Relaxed point defects in SrSiLi2Se4 (I-42m)

Each is one defect in a periodic cell, named by the atoms that it adds and removes. Nearby atoms may have rearranged, and its site needn't be the most stable one. Unless it was free, the lattice is the bulk crystal's, which may come from another functional.

One Se vacancy (Li16Se31Si8Sr8), relaxed in r2SCAN:
63
Lattice="6.8553 6.8553 -8.0759 13.7107 13.7107 0 0 -13.7107 16.1518" pbc="T T T"
Sr 20.499 20.499 -8.062
Si 10.241 10.241 -7.997
Se 12.402 12.402 -5.366
Se 5.527 5.527 -5.337
Se 15.038 15.038 -5.337
Si 7.062 7.062 -4.4
Sr 3.445 3.445 -4.045
Sr 10.38 10.38 -3.974
Si 13.715 13.715 -4.045
Se 8.23 5.626 -2.897
Se 12.402 8.168 -2.726
Se 15.028 12.388 -2.743
Se 19.26 15.074 -2.715
Li 6.901 3.527 -2.103
Li 10.294 6.825 -1.999
Li 13.737 10.27 -2.004
Li 17.133 13.728 -2.02
Se 8.98 8.98 -1.356
Se 11.611 11.611 -1.305
Se 2.077 2.077 -1.237
Se 4.726 4.726 -1.203
Sr 6.876 6.876 -0.123
Sr 6.85 0.013 0.023
Sr 13.724 6.85 0.023
Si 10.281 10.281 -0.013
Si 17.148 10.308 0.01
Se 8.968 4.753 1.293
Se 11.595 8.947 1.277
Se 15.794 11.617 1.309
Se 4.646 2.042 1.422
Li 6.847 3.417 2.002
Li 10.265 6.86 2.016
Li 3.427 -0.104 2.13
Li 13.674 10.303 2.05
Se 8.184 1.319 2.743
Se 15.03 8.184 2.743
Se 5.565 -1.346 2.77
Se 12.364 5.565 2.77
Sr 3.419 -3.412 4.063
Si 6.88 -0.003 4.058
Sr 10.298 3.419 4.063
Si 13.707 6.88 4.058
Se 12.482 1.375 5.179
Se 15.024 5.546 5.35
Se 19.243 8.173 5.333
Se 8.219 -1.306 5.361
Li 10.382 0.045 5.973
Li 6.873 -3.433 6.056
Li 13.68 3.439 6.077
Li 17.125 6.882 6.072
Se 2.106 -4.723 6.793
Se 4.791 -2.108 6.8
Se 8.987 2.106 6.793
Se 11.602 4.791 6.8
Si 3.453 -3.418 8.086
Se 4.762 -4.772 9.385
Se 11.608 2.113 9.369
Se 15.803 4.739 9.353
Se 8.897 -2.209 9.498
Li 3.447 -6.892 10.126
Li 10.273 -0.008 10.077
Li 13.715 3.409 10.092
Li 6.751 -3.429 10.205
